Relaxed structures: monolayer PtS2 on NbC(100)

The learned potential PET-MAD placed the sheet on the contact. DFT then relaxed the sheet and the contact's outer planes.

The sheet on a slab of the contact (C32Nb32Pt7S14), relaxed in r2SCAN+rVV10:
85
Lattice="0 6.1025 0 -12.3315 -3.0513 0 0 0 26.0806" pbc="T T F"
C -9.249 0 7.067
C -6.166 0 7.067
C -3.083 0 7.067
C 0 0 7.067
C -9.249 3.051 7.067
C -6.166 3.051 7.067
C -3.083 3.051 7.067
C 0 3.051 7.067
Nb -10.79 -1.526 7.264
Nb -7.707 -1.526 7.264
Nb -10.79 1.526 7.264
Nb -7.707 1.526 7.264
Nb -4.624 1.526 7.264
Nb -1.541 1.526 7.264
Nb -4.624 4.577 7.264
Nb -1.541 4.577 7.264
C -10.79 -1.526 9.333
C -7.707 -1.526 9.333
C -10.79 1.526 9.333
C -7.707 1.526 9.333
C -4.624 1.526 9.333
C -1.541 1.526 9.333
C -4.624 4.577 9.333
C -1.541 4.577 9.333
Nb -9.249 0 9.472
Nb -6.166 0 9.472
Nb -3.083 0 9.472
Nb 0 0 9.472
Nb -9.249 3.051 9.472
Nb -6.166 3.051 9.472
Nb -3.083 3.051 9.472
Nb 0 3.051 9.472
Nb -10.79 -1.526 11.625
Nb -7.707 -1.526 11.625
Nb -10.79 1.526 11.625
Nb -7.707 1.526 11.625
Nb -4.624 1.526 11.625
Nb -1.541 1.526 11.625
Nb -4.624 4.577 11.625
Nb -1.541 4.577 11.625
C -9.249 0 11.705
C -6.166 0 11.705
C -3.083 0 11.705
C 0 0 11.705
C -9.249 3.051 11.705
C -6.166 3.051 11.705
C -3.083 3.051 11.705
C 0 3.051 11.705
Nb -9.288 0.003 13.845
Nb -6.126 3.054 13.847
Nb -3.065 3.051 13.796
Nb -0.017 3.051 13.795
C -10.796 -1.529 13.914
C -7.71 -1.523 13.915
Nb -6.198 -0.001 13.873
Nb -3.093 -0.007 13.875
C -10.793 1.532 13.908
C -7.704 1.529 13.915
C -4.618 1.522 13.914
C -1.541 1.519 13.913
Nb -12.322 3.044 13.875
Nb -9.217 3.051 13.874
C -4.621 4.584 13.908
C -1.541 4.584 13.9
S -3.286 -0.065 16.528
S -10.264 -0.019 16.515
S -6.767 -0.039 16.522
S -12.141 2.986 16.529
S -8.66 3.011 16.523
S -5.165 3.032 16.514
S -1.552 3.043 16.526
Pt -12.119 -1.081 17.76
Pt -8.592 -1.074 17.784
Pt -5.076 -1.07 17.782
Pt -10.351 1.981 17.784
Pt -6.834 1.976 17.785
Pt -3.308 1.971 17.762
Pt -1.548 5.034 17.79
S -10.371 -2.087 19.041
S -12.11 0.94 19.035
S -8.586 0.956 19.049
S -5.054 0.963 19.041
S -1.546 0.966 19.044
S -6.84 4.009 19.048
S -3.317 3.992 19.035

The sheet on a slab of the contact (C40Nb40Pt7S14), relaxed in r2SCAN+rVV10:
101
Lattice="0 6.1025 0 -12.3315 -3.0513 0 0 0 28.3466" pbc="T T F"
C -10.79 -1.526 7.052
C -7.707 -1.526 7.052
C -10.79 1.526 7.052
C -7.707 1.526 7.052
C -4.624 1.526 7.052
C -1.541 1.526 7.052
C -4.624 4.577 7.052
C -1.541 4.577 7.052
Nb -9.249 0 7.26
Nb -6.166 0 7.26
Nb -3.083 0 7.26
Nb 0 0 7.26
Nb -9.249 3.051 7.26
Nb -6.166 3.051 7.26
Nb -3.083 3.051 7.26
Nb 0 3.051 7.26
Nb -10.79 -1.526 9.411
Nb -7.707 -1.526 9.411
C -9.249 0 9.378
C -6.166 0 9.378
C -3.083 0 9.378
C 0 0 9.378
Nb -10.79 1.526 9.411
Nb -7.707 1.526 9.411
Nb -4.624 1.526 9.411
Nb -1.541 1.526 9.411
C -9.249 3.051 9.378
C -6.166 3.051 9.378
C -3.083 3.051 9.378
C 0 3.051 9.378
Nb -4.624 4.577 9.411
Nb -1.541 4.577 9.411
C -10.79 -1.526 11.657
C -7.707 -1.526 11.657
Nb -9.249 0 11.653
Nb -6.166 0 11.653
Nb -3.083 0 11.653
Nb 0 0 11.653
C -10.79 1.526 11.657
C -7.707 1.526 11.657
C -4.624 1.526 11.657
C -1.541 1.526 11.657
Nb -9.249 3.051 11.653
Nb -6.166 3.051 11.653
Nb -3.083 3.051 11.653
Nb 0 3.051 11.653
C -4.624 4.577 11.657
C -1.541 4.577 11.657
Nb -10.79 -1.526 13.933
Nb -7.707 -1.526 13.933
C -9.249 0 13.917
C -6.166 0 13.917
C -3.083 0 13.917
C 0 0 13.917
Nb -10.79 1.526 13.933
Nb -7.707 1.526 13.933
Nb -4.624 1.526 13.933
Nb -1.541 1.526 13.933
C -9.249 3.051 13.917
C -6.166 3.051 13.917
C -3.083 3.051 13.917
C 0 3.051 13.917
Nb -4.624 4.577 13.933
Nb -1.541 4.577 13.933
Nb -12.282 0.003 16.111
Nb -9.226 0 16.058
Nb -6.187 0 16.056
Nb -3.132 0.003 16.109
Nb -0.039 0.001 16.133
Nb -9.261 3.048 16.136
Nb -6.154 3.048 16.136
Nb -3.044 3.052 16.133
C -10.784 -1.527 16.211
C -7.707 -1.529 16.213
C -10.785 1.533 16.2
C -7.707 1.533 16.191
C -4.629 1.533 16.201
C -1.54 1.53 16.208
C -4.63 4.576 16.21
C -1.543 4.581 16.207
S -11.335 -0.003 18.781
S -7.719 0.018 18.78
S -4.096 -0.002 18.78
S -0.606 -0.021 18.793
S -9.455 3.01 18.796
S -5.975 3.01 18.796
S -2.493 3.03 18.793
Pt -9.475 -1.052 20.02
Pt -5.955 -1.052 20.018
Pt -11.243 1.998 20.048
Pt -4.188 1.998 20.048
Pt -0.676 1.996 20.05
Pt -2.423 5.048 20.049
Pt -7.716 2.003 20.053
S -11.235 -2.063 21.299
S -9.478 0.965 21.301
S -5.953 0.964 21.299
S -2.433 0.974 21.316
S -4.195 4.041 21.298
S -0.666 4.026 21.316
S -7.715 4.054 21.293
